Relaxed crystal structures

Mg2CdBi2 (P-3m1), relaxed in r2SCAN+rVV10:
{"group": "P-3m1", "cell": {"a": 4.686, "c": 7.455}, "sites": [["Cd", "1a", 0, 0, 0], ["Mg", "2d", "1/3", "2/3", 0.6278], ["Bi", "2d", "1/3", "2/3", 0.2254]]}

Mg2CdBi2 (P21/m), relaxed in r2SCAN+rVV10:
{"group": "P2_1/m", "cell": {"a": 8, "b": 4.643, "c": 7.472, "beta": 90.83}, "sites": [["Mg", "2e", 0.7326, 0.75, 0.0089], ["Cd", "2e", 0.0696, 0.75, 0.6069], ["Mg", "2e", 0.594, 0.25, 0.632], ["Bi", "2e", 0.0743, 0.75, 0.1982], ["Bi", "2e", 0.5857, 0.25, 0.2327]]}

CaMg3Hg2Bi4 (P2/m), relaxed in r2SCAN+rVV10:
{"group": "P2/m", "cell": {"a": 7.948, "b": 4.76, "c": 7.635, "beta": 89.98}, "sites": [["Ca", "1a", 0, 0, 0], ["Mg", "1e", 0.5, 0.5, 0], ["Hg", "2m", 0.3031, 0, 0.5863], ["Mg", "2n", 0.8177, 0.5, 0.6383], ["Bi", "2m", 0.3585, 0, 0.2045], ["Bi", "2n", 0.8314, 0.5, 0.238]]}

CaMg3Cd2Bi4 (P2/m), relaxed in r2SCAN+rVV10:
{"group": "P2/m", "cell": {"a": 8.096, "b": 4.694, "c": 7.602, "beta": 88.96}, "sites": [["Ca", "1a", 0, 0, 0], ["Mg", "1e", 0.5, 0.5, 0], ["Cd", "2m", 0.332, 0, 0.6049], ["Mg", "2n", 0.8294, 0.5, 0.6351], ["Bi", "2m", 0.3459, 0, 0.2114], ["Bi", "2n", 0.8294, 0.5, 0.2404]]}

Mg2CdBi2 (P2/m), relaxed in r2SCAN+rVV10:
{"group": "P2/m", "cell": {"a": 7.998, "b": 4.654, "c": 7.471, "beta": 90.49}, "sites": [["Mg", "1a", 0, 0, 0], ["Mg", "1e", 0.5, 0.5, 0], ["Cd", "2m", 0.3299, 0, 0.6074], ["Mg", "2n", 0.8308, 0.5, 0.6292], ["Bi", "2m", 0.3336, 0, 0.2071], ["Bi", "2n", 0.8311, 0.5, 0.2236]]}

CaMg3Cd2Bi4 (C2/m), relaxed in r2SCAN+rVV10:
{"group": "C2/m", "cell": {"a": 17.16, "b": 4.676, "c": 8.174, "beta": 118.22}, "sites": [["Ca", "2a", 0, 0, 0], ["Mg", "2d", 0, 0.5, 0.5], ["Cd", "4i", 0.3112, 0, 0.6487], ["Mg", "4i", 0.8116, 0, 0.1467], ["Bi", "4i", 0.1105, 0, 0.4529], ["Bi", "4i", 0.6157, 0, 0.939]]}

CaMg3Cd2Bi4 (C2/m), relaxed in r2SCAN+rVV10:
{"group": "C2/m", "cell": {"a": 17.203, "b": 4.741, "c": 8.032, "beta": 118.07}, "sites": [["Mg", "2a", 0, 0, 0], ["Ca", "2d", 0, 0.5, 0.5], ["Cd", "4i", 0.3062, 0, 0.6292], ["Mg", "4i", 0.8154, 0, 0.1503], ["Bi", "4i", 0.1082, 0, 0.4316], ["Bi", "4i", 0.6177, 0, 0.9591]]}

CaMg3Zn2Bi4 (C2/m), relaxed in r2SCAN+rVV10:
{"group": "C2/m", "cell": {"a": 16.901, "b": 4.594, "c": 7.886, "beta": 117.49}, "sites": [["Mg", "2a", 0, 0, 0], ["Ca", "2d", 0, 0.5, 0.5], ["Zn", "4i", 0.3055, 0, 0.63], ["Mg", "4i", 0.8154, 0, 0.1527], ["Bi", "4i", 0.1181, 0, 0.4343], ["Bi", "4i", 0.618, 0, 0.9712]]}

CaMg3Zn2Bi4 (C2/m), relaxed in r2SCAN+rVV10:
{"group": "C2/m", "cell": {"a": 16.927, "b": 4.57, "c": 8.032, "beta": 118.01}, "sites": [["Ca", "2a", 0, 0, 0], ["Mg", "2d", 0, 0.5, 0.5], ["Zn", "4i", 0.3138, 0, 0.659], ["Mg", "4i", 0.8108, 0, 0.1527], ["Bi", "4i", 0.1232, 0, 0.449], ["Bi", "4i", 0.6154, 0, 0.9391]]}

CaMg3Cd2Bi2Sb2 (P2/m), relaxed in r2SCAN:
{"group": "P2/m", "cell": {"a": 8.115, "b": 4.656, "c": 7.538, "beta": 90.04}, "sites": [["Mg", "1a", 0, 0, 0], ["Ca", "1e", 0.5, 0.5, 0], ["Cd", "2m", 0.3378, 0, 0.6317], ["Mg", "2n", 0.828, 0.5, 0.6195], ["Sb", "2m", 0.325, 0, 0.2386], ["Bi", "2n", 0.8462, 0.5, 0.2223]]}

Mg2CdBi2 (P-4m2), relaxed in r2SCAN:
{"group": "P-4m2", "cell": {"a": 4.774, "c": 6.972}, "sites": [["Cd", "1a", 0, 0, 0], ["Mg", "1b", 0.5, 0.5, 0], ["Mg", "1d", 0, 0, 0.5], ["Bi", "2g", 0, 0.5, 0.2569]]}

BaMg3Cd2Bi4 (P-3m1), relaxed in r2SCAN+rVV10:
{"group": "P-3m1", "cell": {"a": 4.747, "c": 15.859}, "sites": [["Ba", "1a", 0, 0, 0], ["Mg", "1b", 0, 0, 0.5], ["Mg", "2d", "1/3", "2/3", 0.206], ["Cd", "2d", "1/3", "2/3", 0.6748], ["Bi", "2d", "1/3", "2/3", 0.3985], ["Bi", "2d", "1/3", "2/3", 0.8614]]}

BaMg3Cd2Bi4 (P-3m1), relaxed in r2SCAN+rVV10:
{"group": "P-3m1", "cell": {"a": 4.761, "c": 15.61}, "sites": [["Ba", "1a", 0, 0, 0], ["Mg", "1b", 0, 0, 0.5], ["Cd", "2d", "1/3", "2/3", 0.2061], ["Mg", "2d", "1/3", "2/3", 0.6726], ["Bi", "2d", "1/3", "2/3", 0.3986], ["Bi", "2d", "1/3", "2/3", 0.8611]]}

BaMg3Cd2Bi4 (P-3m1), relaxed in r2SCAN:
{"group": "P-3m1", "cell": {"a": 4.787, "c": 15.715}, "sites": [["Ba", "1a", 0, 0, 0], ["Mg", "1b", 0, 0, 0.5], ["Cd", "2d", "1/3", "2/3", 0.2063], ["Mg", "2d", "1/3", "2/3", 0.6723], ["Bi", "2d", "1/3", "2/3", 0.3983], ["Bi", "2d", "1/3", "2/3", 0.8602]]}

Ba3Mg4Cd2Bi6 (C2/m), relaxed in r2SCAN:
{"group": "C2/m", "cell": {"a": 25.44, "b": 4.901, "c": 8.285, "beta": 89.76}, "sites": [["Ba", "2a", 0, 0, 0], ["Ba", "4i", 0.3325, 0, -0.0053], ["Mg", "4i", 0.1108, 0, 0.6205], ["Mg", "4i", 0.4453, 0, 0.6209], ["Cd", "4i", 0.7784, 0, 0.6301], ["Bi", "4i", 0.1092, 0, 0.264], ["Bi", "4i", 0.4438, 0, 0.2646], ["Bi", "4i", 0.7793, 0, 0.2626]]}

Ba3Mg4Hg2Bi6 (C2/m), relaxed in r2SCAN:
{"group": "C2/m", "cell": {"a": 25.474, "b": 4.919, "c": 8.276, "beta": 89.01}, "sites": [["Ba", "2a", 0, 0, 0], ["Ba", "4i", 0.3307, 0, -0.0083], ["Mg", "4i", 0.1109, 0, 0.615], ["Mg", "4i", 0.4465, 0, 0.6216], ["Hg", "4i", 0.7796, 0, 0.6549], ["Bi", "4i", 0.1068, 0, 0.2597], ["Bi", "4i", 0.4424, 0, 0.2648], ["Bi", "4i", 0.78, 0, 0.2696]]}

Sr2Mg3HgBi4 (C2/m), relaxed in r2SCAN+rVV10:
{"group": "C2/m", "cell": {"a": 16.619, "b": 9.605, "c": 7.952, "beta": 90.69}, "sites": [["Sr", "4i", 0.2459, 0, 0.0164], ["Sr", "4g", 0, 0.2468, 0], ["Hg", "4i", 0.9119, 0, 0.6472], ["Mg", "4i", 0.4185, 0, 0.623], ["Mg", "8j", 0.1633, 0.2481, 0.6192], ["Bi", "4i", 0.9162, 0, 0.2535], ["Bi", "4i", 0.4166, 0, 0.2524], ["Bi", "8j", 0.1705, 0.2619, 0.2499]]}
